Relaxed surfaces of CaSc2S4 (Pnma)

Miller indices refer to the conventional cell with roughly a = 11.5 Å, b = 3.8 Å, c = 13.7 Å. A slab's termination, or an adsorbate's site, needn't be the most stable one. Unless it was free, the lattice is the bulk crystal's, which may come from another functional.

A (302) slab (16 Ca, 64 S and 32 Sc atoms), relaxed in r2SCAN with the first 44 atoms held:
112
Lattice="3.7346 0 0 0 46.5899 0 0 0 28.0133" pbc="T T F"
S 0.934 24.398 11.7
Ca 2.801 26.621 11.956
Sc 2.801 45.603 11.989
Sc 0.934 30.389 12.123
Ca 0.934 3.441 12.158
Sc 2.801 10.36 12.161
Sc 2.801 22.651 12.171
S 2.801 43.061 12.237
S 0.934 20.965 12.435
Sc 0.934 7.076 12.511
Ca 2.801 13.995 12.514
Sc 2.801 33.637 12.548
Sc 0.934 41.374 12.501
Sc 0.934 18.423 12.682
Ca 0.934 37.405 12.716
S 2.801 39.628 12.971
S 0.934 11.854 13.231
S 2.801 29.304 13.44
S 0.934 16.036 13.588
S 2.801 8.366 13.754
S 0.934 32.343 13.812
S 0.934 45.764 13.82
S 2.801 2.529 14.201
S 2.801 35.698 14.193
S 0.934 26.506 14.26
S 2.801 18.836 14.425
S 0.934 5.568 14.573
S 2.801 23.018 14.782
S 0.934 41.834 15.042
Sc 2.801 16.449 15.331
Ca 2.801 44.057 15.297
Sc 0.934 1.235 15.465
Ca 0.934 20.877 15.499
Sc 2.801 27.796 15.503
Sc 2.801 40.087 15.512
S 2.801 13.907 15.579
Sc 0.934 12.22 15.843
S 0.934 38.401 15.777
Sc 2.801 4.483 15.89
Sc 0.934 24.512 15.852
Ca 2.801 31.431 15.856
Sc 0.934 35.858 16.024
Ca 0.934 8.251 16.058
S 2.801 10.474 16.313
S 2.801 14.191 7.565
S 0.934 38.389 7.628
S 0.934 30.33 7.749
S 2.801 46.347 7.835
S 0.934 17.653 8.009
S 2.801 34.789 8.097
S 0.934 6.866 8.166
S 0.934 3.492 8.902
Sc 2.801 5.136 8.867
Sc 0.934 13.184 8.852
S 2.801 25.668 8.852
Ca 0.934 32.87 8.903
Sc 2.801 39.418 8.928
Ca 2.801 8.744 8.96
Sc 2.801 16.362 8.992
Sc 0.934 36.275 9.031
Sc 0.934 0.76 9.105
Sc 2.801 29.405 9.065
Sc 0.934 24.119 9.24
Ca 2.801 43.452 9.326
S 2.801 22.172 9.487
Ca 0.934 19.944 9.587
S 0.934 41.21 9.658
S 2.801 11.53 9.797
S 0.934 45.097 10.369
S 0.934 14.932 10.52
S 2.801 37.497 10.459
S 0.934 28.345 10.579
S 2.801 31.536 10.681
S 2.801 18.262 10.926
S 0.934 9.013 10.98
S 2.801 1.379 11.072
S 0.934 34.67 11.208
S 2.801 5.601 11.394
S 0.934 29.271 16.62
S 2.801 0.202 16.805
S 0.934 33.493 16.941
S 2.801 25.859 17.034
S 0.934 16.61 17.087
S 0.934 3.336 17.333
S 2.801 6.527 17.434
S 2.801 19.94 17.493
S 2.801 36.365 17.644
S 0.934 43.965 17.554
S 0.934 23.342 18.217
Ca 2.801 14.928 18.426
S 2.801 40.252 18.355
S 0.934 12.7 18.526
Ca 0.934 38.01 18.687
Sc 2.801 10.753 18.773
Sc 0.934 5.467 18.948
Sc 2.801 34.112 18.908
Sc 0.934 18.51 19.021
Sc 2.801 45.187 18.982
Ca 2.801 2.002 19.11
Ca 0.934 26.128 19.053
Sc 0.934 29.736 19.146
S 2.801 31.38 19.111
Sc 0.934 42.044 19.085
S 0.934 9.204 19.162
Sc 2.801 21.688 19.162
S 2.801 28.006 19.847
S 0.934 0.083 19.917
S 2.801 17.219 20.005
S 0.934 35.115 20.178
S 2.801 4.542 20.264
S 0.934 20.681 20.448
S 2.801 43.073 20.386
